Relaxed structures from a DFT study of SiH3(NiPr2) adsorbed on AlN(0001), with NH2 on three in four of the top Al atoms and NH3 on the rest

They can include metastable forms and reference structures, such as a clean host or a free molecule. Learned potentials proposed many of the starting structures, and made any amorphous part.

A slab (Al48C6H53N61Si), relaxed in r2SCAN+rVV10 with the first 57 atoms held:
169
Lattice="10.7517 0 0 -5.3759 9.3113 0 0 0 33" pbc="T T F"
H 1.787 0.009 5
H -0.886 1.552 5
H 1.786 3.095 5
H 7.163 3.113 5
H 4.49 4.656 5
H 1.787 6.216 5
H 7.163 6.199 5
H -0.885 7.759 5
H 1.787 9.303 5
N 7.169 0.002 6.022
N 4.48 1.552 6.023
N 9.854 1.552 6.022
N 1.793 3.106 6.022
N 7.169 3.103 6.022
N -0.896 4.656 6.023
N 4.478 4.656 6.022
N -3.583 6.209 6.023
N 1.793 6.206 6.022
N -0.897 7.76 6.023
N 4.48 7.759 6.023
N -3.583 9.31 6.023
Al 3.621 0.063 6.587
Al 0.896 1.552 6.617
Al 6.199 1.552 6.587
Al 3.62 3.041 6.587
Al -1.755 3.167 6.587
Al 0.823 4.656 6.587
Al 6.272 4.656 6.617
Al -1.755 6.144 6.587
Al 3.62 6.271 6.587
Al 0.896 7.76 6.617
Al 6.199 7.759 6.587
Al 3.621 9.248 6.587
N 3.584 0 8.482
N 8.96 0 8.482
N 0.896 1.552 8.482
N 6.272 1.552 8.482
N -1.792 3.104 8.482
N 3.584 3.104 8.482
N 0.896 4.656 8.482
N 6.272 4.656 8.482
N -1.792 6.207 8.482
N 3.584 6.207 8.482
N -4.48 7.759 8.482
N 0.896 7.759 8.482
Al 1.792 0 9.07
Al 7.168 0 9.07
Al -0.896 1.552 9.07
Al 4.48 1.552 9.07
Al 1.792 3.104 9.07
Al 7.168 3.104 9.07
Al -0.896 4.656 9.07
Al 4.48 4.656 9.07
Al -3.584 6.207 9.07
Al 1.792 6.207 9.07
Al -0.896 7.759 9.07
Al 4.48 7.759 9.07
N 1.79 0.007 10.946
N 7.162 6.204 10.945
N -0.889 7.758 10.946
N -0.892 1.548 10.951
N 4.48 1.554 10.957
N 1.786 3.103 10.951
N 7.168 3.108 10.951
N -0.894 4.654 10.957
N 4.482 4.652 10.951
N 1.794 6.213 10.951
N 4.478 7.759 10.958
N 1.788 9.31 10.951
Al 8.953 0.004 11.568
Al 0.895 1.554 11.584
Al 6.277 1.555 11.565
Al 3.575 3.107 11.567
Al 8.961 3.096 11.565
Al 0.903 4.661 11.566
Al 6.27 4.655 11.58
Al -1.798 6.212 11.551
Al 3.585 6.199 11.567
Al -4.474 7.763 11.553
Al 0.898 7.759 11.582
Al -1.793 9.305 11.553
N 6.273 1.562 13.449
N -1.782 3.095 13.448
N -1.805 6.211 13.425
N -4.471 7.769 13.428
N -1.79 9.299 13.428
N 0.895 1.554 13.463
N 3.564 3.099 13.453
N 0.903 4.675 13.451
N 6.269 4.656 13.457
N 3.597 6.194 13.453
N 0.898 7.759 13.46
N 3.572 9.309 13.453
Al 4.473 1.544 13.971
Al -0.899 4.665 13.965
Al 4.489 7.759 13.972
Al 1.801 0.004 14.066
Al 7.154 0.005 14.091
Al 9.857 1.539 14.092
Al 1.768 3.111 14.087
Al 7.177 3.113 14.077
Al 4.485 4.632 14.085
Al 1.81 6.225 14.086
Al 7.158 6.214 14.059
Al -0.897 7.749 14.058
N 1.876 0.096 15.928
N 7.001 0.053 15.936
N 9.89 1.389 15.936
N 4.425 1.469 15.903
N 1.58 3.166 15.93
N 7.299 3.218 15.917
N 4.533 4.442 15.926
N -0.943 4.747 15.895
N 7.035 6.224 15.92
N 1.948 6.36 15.928
N -0.857 7.637 15.919
N 4.581 7.751 15.904
H 1.031 0.568 16.245
H 5.215 0.887 16.212
H 3.523 1.026 16.181
H -1.844 4.349 16.193
H 7.073 5.25 16.22
H -0.881 5.75 16.172
H 5.412 7.185 16.179
H -0.032 8.144 16.238
H 4.696 8.724 16.215
H 4.519 2.42 16.27
H -0.168 4.192 16.27
H 3.709 7.361 16.273
H 7.19 0.912 16.431
H 9.067 1.105 16.445
H 7.958 2.626 16.4
H 1.787 4.035 16.401
H 3.681 4.186 16.405
H 2.6 5.747 16.398
H -2.938 6.66 16.401
H -1.626 8.115 16.375
H -3.53 8.514 16.406
H -0.342 2.077 16.466
H 1.889 2.397 16.51
H 6.444 3.299 16.453
H 5.054 5.088 16.504
H 1.126 6.469 16.506
H 1.969 8.571 16.463
H -1.861 3.309 18.333
H 6.493 4.596 18.352
H -2.285 5.414 18.382
H -0.169 6.689 18.48
H -2.354 7.893 18.526
H 8.024 1.919 18.992
H 5.811 3.109 19.013
H 0.003 5.086 19.232
C 8.543 2.844 19.258
C 6.308 4.046 19.277
C -2.002 5.902 19.32
C -0.483 6.06 19.317
H -3.783 7.145 19.262
C -2.701 7.261 19.347
H -1.335 2.592 19.86
H 5.625 4.637 19.892
C 7.614 3.782 20.029
H -0.143 6.527 20.243
H -2.485 7.793 20.277
N -2.451 5.023 20.412
H 7.356 3.276 20.967
Si -2.589 5.565 22.035
H -1.513 6.543 22.328
H 6.869 6.231 22.379
H -2.46 4.382 22.924

A slab (Al48C6H53N61Si), relaxed in r2SCAN+rVV10 with the first 57 atoms held:
169
Lattice="10.7517 0 0 -5.3759 9.3113 0 0 0 33" pbc="T T F"
H 1.787 0.009 5
H -0.886 1.552 5
H 1.786 3.095 5
H 7.163 3.113 5
H 4.49 4.656 5
H 1.787 6.216 5
H 7.163 6.199 5
H -0.885 7.759 5
H 1.787 9.303 5
N 7.169 0.002 6.022
N 4.48 1.552 6.023
N 9.854 1.552 6.022
N 1.793 3.106 6.022
N 7.169 3.103 6.022
N -0.896 4.656 6.023
N 4.478 4.656 6.022
N -3.583 6.209 6.023
N 1.793 6.206 6.022
N -0.897 7.76 6.023
N 4.48 7.759 6.023
N -3.583 9.31 6.023
Al 3.621 0.063 6.587
Al 0.896 1.552 6.617
Al 6.199 1.552 6.587
Al 3.62 3.041 6.587
Al -1.755 3.167 6.587
Al 0.823 4.656 6.587
Al 6.272 4.656 6.617
Al -1.755 6.144 6.587
Al 3.62 6.271 6.587
Al 0.896 7.76 6.617
Al 6.199 7.759 6.587
Al 3.621 9.248 6.587
N 3.584 0 8.482
N 8.96 0 8.482
N 0.896 1.552 8.482
N 6.272 1.552 8.482
N -1.792 3.104 8.482
N 3.584 3.104 8.482
N 0.896 4.656 8.482
N 6.272 4.656 8.482
N -1.792 6.207 8.482
N 3.584 6.207 8.482
N -4.48 7.759 8.482
N 0.896 7.759 8.482
Al 1.792 0 9.07
Al 7.168 0 9.07
Al -0.896 1.552 9.07
Al 4.48 1.552 9.07
Al 1.792 3.104 9.07
Al 7.168 3.104 9.07
Al -0.896 4.656 9.07
Al 4.48 4.656 9.07
Al -3.584 6.207 9.07
Al 1.792 6.207 9.07
Al -0.896 7.759 9.07
Al 4.48 7.759 9.07
N 1.791 0.007 10.945
N 7.163 6.202 10.945
N -0.889 7.756 10.945
N -0.893 1.548 10.952
N 4.481 1.553 10.958
N 1.787 3.103 10.95
N 7.169 3.107 10.951
N -0.894 4.653 10.958
N 4.483 4.651 10.951
N 1.794 6.212 10.951
N 4.477 7.758 10.957
N 1.788 9.309 10.953
Al -4.475 7.762 11.55
Al 8.953 0.003 11.568
Al 0.895 1.554 11.581
Al 6.278 1.555 11.568
Al 3.575 3.106 11.566
Al 8.96 3.096 11.568
Al 0.903 4.661 11.567
Al 6.27 4.652 11.58
Al -1.797 6.211 11.552
Al 3.585 6.199 11.567
Al 0.898 7.759 11.584
Al -1.791 9.303 11.552
N -1.803 6.211 13.426
N -4.471 7.767 13.424
N -1.788 9.297 13.426
N 0.895 1.554 13.46
N 6.275 1.562 13.453
N -1.784 3.094 13.452
N 3.563 3.097 13.451
N 0.903 4.674 13.452
N 6.269 4.651 13.458
N 3.597 6.192 13.452
N 0.897 7.757 13.464
N 3.572 9.306 13.454
Al 4.474 1.543 13.97
Al -0.899 4.663 13.968
Al 4.49 7.757 13.972
Al 1.801 0.003 14.055
Al 7.154 0.003 14.093
Al 9.858 1.537 14.091
Al 1.768 3.109 14.086
Al 7.178 3.112 14.092
Al 4.485 4.629 14.081
Al 1.81 6.223 14.087
Al 7.158 6.211 14.051
Al -0.898 7.748 14.066
N 1.872 0.101 15.914
N 7.006 0.054 15.936
N 9.89 1.382 15.936
N 4.42 1.463 15.902
N 1.582 3.16 15.929
N 7.298 3.22 15.936
N 4.536 4.438 15.921
N -0.932 4.744 15.898
N 7.053 6.235 15.912
N 1.954 6.358 15.929
N -0.858 7.636 15.93
N 4.587 7.747 15.905
H 1.015 0.56 16.221
H 5.204 0.877 16.215
H 3.513 1.025 16.17
H -1.827 4.352 16.216
H 7.085 5.268 16.233
H -0.863 5.745 16.176
H 5.425 7.191 16.176
H -0.024 8.127 16.249
H 4.694 8.72 16.221
H 4.518 2.413 16.272
H -0.155 4.187 16.265
H -2.888 6.66 16.347
H 3.72 7.349 16.276
H 7.171 0.919 16.429
H 9.055 1.095 16.426
H 7.959 2.64 16.43
H 1.795 4.025 16.405
H 3.687 4.183 16.406
H 2.606 5.743 16.396
H -1.613 8.112 16.411
H -3.522 8.518 16.389
H -0.36 2.08 16.471
H 1.883 2.384 16.504
H 6.444 3.32 16.471
H 5.063 5.077 16.499
H 1.137 6.475 16.514
H 1.977 8.58 16.472
H 5.892 5.73 18.347
H -2.179 5.759 18.359
H -3.555 7.395 18.404
H 0.536 0.185 18.492
H 3.051 0.232 18.502
H -2.281 4.127 19.014
H 5.964 4.108 19.036
C -2.266 5.186 19.284
C 5.956 5.173 19.285
C -3.552 7.966 19.338
H -1.403 8.23 19.265
H 5.038 8.181 19.303
C -4.824 8.813 19.346
C -2.302 8.844 19.343
H -1.379 5.382 19.889
H 5.063 5.384 19.876
C 7.221 5.566 20.052
H 0.492 0.111 20.254
H 3.135 0.111 20.267
N -3.525 6.984 20.434
H 7.227 4.997 20.99
Si -3.913 7.398 22.054
H -3.441 8.775 22.343
H 5.383 7.361 22.391
H -3.236 6.427 22.95

A slab (Al48C6H53N61Si), relaxed in r2SCAN+rVV10 with the first 57 atoms held:
169
Lattice="10.7517 0 0 -5.3759 9.3113 0 0 0 33" pbc="T T F"
H 1.787 0.009 5
H -0.886 1.552 5
H 1.786 3.095 5
H 7.163 3.113 5
H 4.49 4.656 5
H 1.787 6.216 5
H 7.163 6.199 5
H -0.885 7.759 5
H 1.787 9.303 5
N 7.169 0.002 6.022
N 4.48 1.552 6.023
N 9.854 1.552 6.022
N 1.793 3.106 6.022
N 7.169 3.103 6.022
N -0.896 4.656 6.023
N 4.478 4.656 6.022
N -3.583 6.209 6.023
N 1.793 6.206 6.022
N -0.897 7.76 6.023
N 4.48 7.759 6.023
N -3.583 9.31 6.023
Al 3.621 0.063 6.587
Al 0.896 1.552 6.617
Al 6.199 1.552 6.587
Al 3.62 3.041 6.587
Al -1.755 3.167 6.587
Al 0.823 4.656 6.587
Al 6.272 4.656 6.617
Al -1.755 6.144 6.587
Al 3.62 6.271 6.587
Al 0.896 7.76 6.617
Al 6.199 7.759 6.587
Al 3.621 9.248 6.587
N 3.584 0 8.482
N 8.96 0 8.482
N 0.896 1.552 8.482
N 6.272 1.552 8.482
N -1.792 3.104 8.482
N 3.584 3.104 8.482
N 0.896 4.656 8.482
N 6.272 4.656 8.482
N -1.792 6.207 8.482
N 3.584 6.207 8.482
N -4.48 7.759 8.482
N 0.896 7.759 8.482
Al 1.792 0 9.07
Al 7.168 0 9.07
Al -0.896 1.552 9.07
Al 4.48 1.552 9.07
Al 1.792 3.104 9.07
Al 7.168 3.104 9.07
Al -0.896 4.656 9.07
Al 4.48 4.656 9.07
Al -3.584 6.207 9.07
Al 1.792 6.207 9.07
Al -0.896 7.759 9.07
Al 4.48 7.759 9.07
N 1.791 0.006 10.945
N 7.162 6.203 10.946
N -0.889 7.757 10.946
N -0.892 1.549 10.951
N 4.48 1.554 10.958
N 1.787 3.103 10.951
N 7.168 3.109 10.951
N -0.894 4.655 10.958
N 4.484 4.652 10.952
N 1.794 6.212 10.952
N 4.478 7.758 10.957
N 1.787 9.31 10.951
Al 8.953 0.002 11.563
Al 0.897 1.553 11.581
Al 6.278 1.556 11.565
Al 3.576 3.107 11.567
Al 8.96 3.097 11.565
Al 0.903 4.661 11.567
Al 6.271 4.654 11.584
Al -1.798 6.212 11.554
Al 3.585 6.199 11.568
Al -4.473 7.762 11.554
Al 0.898 7.759 11.583
Al -1.792 9.303 11.553
N 6.276 1.565 13.449
N -1.784 3.095 13.448
N -1.805 6.213 13.429
N -4.47 7.768 13.429
N -1.789 9.297 13.427
N 3.572 9.307 13.445
N 0.898 1.554 13.459
N 3.565 3.1 13.453
N 0.902 4.674 13.453
N 6.271 4.655 13.464
N 3.597 6.193 13.453
N 0.898 7.759 13.463
Al 4.475 1.544 13.966
Al -0.9 4.664 13.967
Al 4.488 7.759 13.97
Al 1.802 0.004 14.064
Al 7.156 0.008 14.086
Al 9.858 1.536 14.077
Al 1.769 3.11 14.086
Al 7.181 3.112 14.091
Al 4.486 4.632 14.087
Al 1.809 6.225 14.087
Al 7.159 6.214 14.066
Al -0.896 7.749 14.066
N 7.012 0.045 15.928
N 1.881 0.097 15.926
N 9.905 1.384 15.918
N 4.426 1.458 15.892
N 1.583 3.162 15.932
N 7.287 3.226 15.937
N 4.531 4.448 15.93
N -0.946 4.747 15.896
N 7.041 6.234 15.929
N 1.949 6.356 15.932
N -0.851 7.634 15.929
N 4.58 7.76 15.901
H 1.031 0.558 16.246
H 5.217 0.877 16.199
H 3.525 1.012 16.169
H -1.845 4.349 16.202
H 7.065 5.265 16.246
H -0.882 5.751 16.171
H 5.416 7.205 16.18
H -0.023 8.135 16.247
H 4.684 8.739 16.201
H 4.521 2.402 16.274
H -0.171 4.194 16.271
H 3.713 7.367 16.277
H 9.066 1.159 16.431
H -0.303 2.081 16.412
H 6.413 3.335 16.436
H 1.79 4.034 16.398
H 3.684 4.176 16.408
H 2.607 5.745 16.396
H -2.92 6.66 16.398
H -1.613 8.103 16.404
H -3.518 8.51 16.395
H 1.965 8.543 16.433
H 7.202 0.88 16.462
H 1.907 2.395 16.507
H 7.901 2.619 16.459
H 5.044 5.098 16.51
H 1.126 6.46 16.511
H -1.224 2.908 18.15
H 9.533 0.259 18.456
H 5.471 2.645 18.457
H 2.721 8.559 18.675
H 5.638 0.231 18.759
H -0.967 4.351 19.142
C -1.251 3.297 19.168
H 7.431 3.767 19.161
C 3.553 9.042 19.195
Si 5.903 1.558 19.371
N 7.592 1.767 19.63
H 4.168 8.261 19.649
H -0.496 2.768 19.754
C 8.104 3.143 19.762
C 8.402 0.699 20.251
H 5.04 1.649 20.589
H 9.263 1.184 20.72
H 1.416 8.725 20.947
C 8.06 3.655 21.203
H -2.356 4.693 21.256
C 2.274 9.268 21.353
H 7.046 3.601 21.605
H 8.713 3.062 21.848
H 2.925 8.533 21.832
H 7.287 0.646 22.116
